Relaxed structures: P21/m MoTe2(001) on C2/m HgCdO2(100)

1 cell of MoTe2(001) on 1 of HgCdO2(100), with [010] along [010]; the film is strained by +2.1% and −1.0% in the plane and −0.3% along its normal. The learned potential PET-MAD placed the film on the substrate, for up to three pairs of terminations. DFT then relaxed up to 6 Å on each side of the interface, with the rest of the substrate held and the rest of the film rigid, and the same atoms of each slab alone.

The strained slab of P21/m MoTe2(001) alone (4 Mo and 8 Te atoms), relaxed in r2SCAN+rVV10:
12
Lattice="3.4633 0 0 0 6.4658 0 0 0 24" pbc="T T F"
Te 0.589 3.713 6.468
Te 2.321 0.539 7.043
Mo 2.32 3.049 8.411
Mo 0.589 5.395 8.593
Te 0.589 1.441 9.943
Te 2.321 4.736 10.539
Te 2.32 2.041 13.399
Te 0.594 5.249 14.013
Mo 0.59 2.732 15.34
Mo 2.328 0.396 15.53
Te 2.327 4.343 16.901
Te 0.598 1.091 17.475

The interface (8 Cd, 8 Hg, 4 Mo, 16 O and 8 Te atoms), relaxed in r2SCAN+rVV10:
44
Lattice="3.4633 0 0 0 6.4658 0 0 0 48" pbc="T T F"
O 1.732 3.6 6.642
Hg 1.733 5.488 7.166
Cd 3.463 2.368 7.273
O 1.731 0.922 7.717
O 0.001 2.713 9.518
Cd 1.731 1.331 10.052
Hg 0 4.574 10.13
O 3.462 6.443 10.724
O 1.732 1.889 12.293
Cd 0 0.526 12.979
Hg 1.732 3.759 12.979
O 1.732 5.628 13.664
O 0 1.137 15.207
Hg 0 3.007 15.893
Cd 1.732 6.24 15.893
O 0 4.877 16.578
O 1.732 0.385 18.121
Hg 1.732 2.255 18.806
Cd 0 5.488 18.806
O 1.732 4.125 19.492
O 0 6.099 21.035
Hg 0 1.503 21.72
Cd 1.732 4.736 21.72
O 0 3.373 22.406
O 1.742 5.307 23.959
Hg 1.743 0.708 24.579
Cd 0.013 3.958 24.627
O 1.747 2.574 25.202
O 0.02 4.437 26.923
Cd 1.776 3.006 27.414
Hg 0.03 6.334 27.524
O 0.056 1.76 28.099
Te 0.526 3.722 30.427
Te 2.246 0.502 30.994
Mo 2.257 3.029 32.354
Mo 0.524 5.375 32.559
Te 0.527 1.427 33.89
Te 2.255 4.679 34.501
Te 2.272 0.951 37.472
Te 0.532 4.153 38.085
Mo 0.538 1.635 39.42
Mo 2.272 5.766 39.611
Te 2.27 3.253 40.974
Te 0.538 6.465 41.556

The strained slab of P21/m MoTe2(001) alone (4 Mo and 8 Te atoms), relaxed in r2SCAN+rVV10:
12
Lattice="3.4633 0 0 0 6.4658 0 0 0 24" pbc="T T F"
Te 0.557 3.736 6.459
Te 2.289 0.545 7.037
Mo 2.289 3.064 8.398
Mo 0.557 5.408 8.595
Te 0.557 1.463 9.936
Te 2.289 4.72 10.536
Te 2.293 0.91 13.398
Te 0.554 4.112 14.011
Mo 0.559 1.594 15.346
Mo 2.293 5.725 15.537
Te 2.292 3.212 16.9
Te 0.56 6.424 17.482
